Relaxed surfaces of GaAlN2 (R3m)

Miller indices refer to the conventional cell with roughly a = 3.1 Å, c = 30.7 Å. A slab's termination, or an adsorbate's site, needn't be the most stable one. Unless it was free, the lattice is the bulk crystal's, which may come from another functional.

A (11-20) slab (14 Al, 14 Ga and 28 N atoms), relaxed in r2SCAN:
56
Lattice="5.4306 0 0 1.8102 10.2445 0 0 0 23.346" pbc="T T F"
N 5.444 1.947 6.871
N 5.471 9.54 6.902
N 1.863 4.548 7.044
Ga 5.279 0.125 7.111
Ga 1.654 2.73 7.129
N 3.69 7.029 7.067
Al 3.487 5.273 7.224
Al 5.297 7.788 7.21
N 2.746 1.927 8.492
Ga 4.545 2.603 8.466
Al 0.92 5.175 8.527
Al 2.726 7.692 8.513
N 2.736 9.572 8.496
Ga 4.54 10.241 8.45
N 4.564 4.545 8.558
N 6.366 7.064 8.561
Ga 0.014 0 10.103
N 5.451 1.943 10.085
Ga 1.838 2.608 10.103
N 1.834 4.567 10.116
Al 3.639 5.172 10.131
N 3.631 7.072 10.118
Al 5.438 7.686 10.13
N 5.437 9.571 10.086
N 2.744 1.939 11.673
Ga 4.561 2.605 11.673
N 4.556 4.563 11.673
Al 0.931 5.167 11.673
N 6.352 7.066 11.673
Al 2.728 7.681 11.673
N 2.728 9.567 11.673
Ga 4.547 10.239 11.673
Ga 0.014 0 13.243
Ga 1.838 2.608 13.243
N 1.834 4.567 13.23
Al 3.639 5.172 13.215
N 3.631 7.072 13.228
Al 5.438 7.686 13.216
N 5.451 1.943 13.261
N 5.437 9.571 13.26
N 4.564 4.545 14.788
Al 0.92 5.175 14.819
N 6.366 7.064 14.785
Al 2.726 7.692 14.833
N 2.736 9.572 14.85
N 2.746 1.927 14.854
Ga 4.545 2.603 14.88
Ga 4.54 10.241 14.896
Al 3.487 5.273 16.122
Al 5.297 7.788 16.136
Ga 5.279 0.125 16.235
Ga 1.654 2.73 16.217
N 1.863 4.548 16.302
N 3.69 7.029 16.279
N 5.471 9.54 16.444
N 5.444 1.947 16.475

A (1 0 -1 16) slab (14 Al, 14 Ga and 28 N atoms), relaxed in r2SCAN with the first 24 atoms held:
56
Lattice="3.1353 0 0 0 17.7387 0 0 0 23.455" pbc="T T F"
N 0 1.175 10.106
Al 1.568 2.261 10.138
Ga 1.568 15.566 10.137
N 0 5.572 10.16
Al 1.568 6.664 10.182
N 0 9.969 10.212
Ga 1.568 11.1 10.181
N 0 14.439 10.162
Ga 0 0.043 11.705
N 1.568 3.391 11.674
Al 0 4.477 11.706
N 1.568 7.788 11.728
Ga 0 13.316 11.749
N 1.568 16.656 11.73
Al 0 8.881 11.75
N 1.568 12.186 11.781
N 0 5.608 13.243
N 0 1.134 13.299
Ga 1.568 2.26 13.273
Al 1.568 6.694 13.275
N 0 10.005 13.296
Al 1.568 11.098 13.318
N 0 14.402 13.349
Ga 1.568 15.533 13.317
N 0 5.495 7.029
N 0 9.946 6.963
N 0 14.592 7.03
N 0 1.265 7.079
Al 1.568 2.107 7.244
Ga 1.568 6.425 7.213
Ga 1.568 10.869 7.189
Al 1.568 15.421 7.23
Al 0 0.077 8.52
Ga 0 13.349 8.502
N 1.568 16.753 8.536
N 1.568 3.392 8.604
Al 0 4.446 8.585
N 1.568 7.742 8.615
Ga 0 8.859 8.569
N 1.568 12.223 8.551
N 1.568 7.837 14.811
N 1.568 3.395 14.886
Ga 0 4.508 14.904
Al 0 8.901 14.875
N 1.568 12.219 14.874
Al 0 13.29 14.92
Ga 0 0.027 14.95
N 1.568 16.648 14.951
Ga 1.568 6.541 16.247
Al 1.568 10.895 16.194
Al 1.568 15.299 16.231
Ga 1.568 2.078 16.285
N 0 10.051 16.346
N 0 14.453 16.375
N 0 1.158 16.527
N 0 5.623 16.499

A (1 0 -1 10) slab (12 Al, 12 Ga and 24 N atoms), relaxed in r2SCAN with the first 20 atoms held:
48
Lattice="3.1353 0 0 0 13.67 0 0 0 26.3434" pbc="T T F"
N 1.568 4.034 10.954
N 0 10.772 11.04
Al 0 5.084 11.234
Ga 1.568 11.88 11.269
N 0 1.464 12.016
N 1.568 8.302 12.014
Ga 1.568 2.567 12.25
Al 0 9.36 12.287
N 0 5.832 12.988
N 1.568 12.57 13.075
Ga 0 0.008 13.304
Al 1.568 6.882 13.269
N 0 10.1 14.049
N 1.568 3.262 14.051
Ga 0 4.364 14.285
Al 1.568 11.158 14.322
N 1.568 7.63 15.023
N 0 0.697 15.109
Ga 1.568 1.805 15.338
Al 0 8.68 15.304
N 0 7.214 6.941
Ga 1.568 8.036 7.302
N 0 11.509 7.887
Al 0 5.765 8.146
N 1.568 4.838 8.153
Ga 1.568 12.35 8.321
N 1.568 8.981 8.995
N 0 2.309 9.061
Al 1.568 3.275 9.124
Ga 0 10.065 9.171
N 0 6.537 10.032
N 1.568 13.335 9.975
Ga 0 0.797 10.129
Al 1.568 7.544 10.246
N 1.568 11.883 16.095
N 0 5.083 16.16
Al 0 12.924 16.306
Ga 1.568 6.21 16.38
N 0 9.426 17.083
N 1.568 2.529 17.28
Ga 0 3.584 17.264
Al 1.568 10.446 17.375
N 0 0.018 18.127
N 1.568 6.878 18.209
Ga 0 7.839 18.18
Al 1.568 1.022 18.434
N 1.568 11.24 19.07
Al 0 12.085 19.124

A (11-23) slab (14 Al, 14 Ga and 28 N atoms), relaxed in r2SCAN with the first 22 atoms held:
56
Lattice="5.4306 0 0 -0.9051 10.3637 0 0 0 24.4934" pbc="T T F"
Ga 1.81 2.121 10.171
N 1.81 4.057 10.467
Al 3.62 4.651 10.558
N 3.62 6.524 10.845
Al 0 7.13 10.937
N 0 8.991 11.222
Ga 1.81 9.662 11.325
N 2.715 1.22 11.619
Ga 4.525 1.884 11.72
N 4.525 3.82 12.017
Al 0.905 4.414 12.108
N 0.905 6.287 12.394
Al 2.715 6.893 12.487
N 2.715 8.754 12.772
Ga 4.525 9.425 12.874
N 0 0.983 13.169
Ga 1.81 1.646 13.27
N 1.81 3.582 13.566
Al 3.62 4.177 13.657
N 3.62 6.05 13.944
Al 0 6.655 14.037
N 0 8.517 14.321
N -0.083 2.027 6.818
Ga 1.566 2.679 7.203
N 1.856 4.488 7.433
Al 3.481 5.164 7.707
N 3.672 6.933 7.824
Al -0.151 7.65 8.076
N 0.031 9.429 8.077
N 2.711 1.684 8.448
Ga 1.657 10.182 8.382
Ga 4.542 2.324 8.488
N 4.54 4.259 8.938
Al 0.898 4.875 8.977
N 0.925 6.748 9.306
Al 2.716 7.369 9.352
N 2.735 9.242 9.641
Ga 4.54 9.927 9.709
N -0.007 1.463 10.048
Ga 1.8 9.188 14.415
N 2.72 0.723 14.757
Ga 4.534 1.366 14.879
N 4.547 3.318 15.105
Al 0.902 3.932 15.225
N 0.928 5.813 15.49
Al 2.727 6.408 15.602
N 2.769 8.285 15.888
Ga 4.567 9.018 16.065
N -0.015 0.505 16.343
Ga 1.633 1.316 16.254
Al 3.475 3.832 16.534
N 1.846 3.104 16.603
Al -0.151 6.314 16.923
N 3.671 5.554 16.957
Ga 1.739 8.65 17.43
N 0.036 8.013 17.491
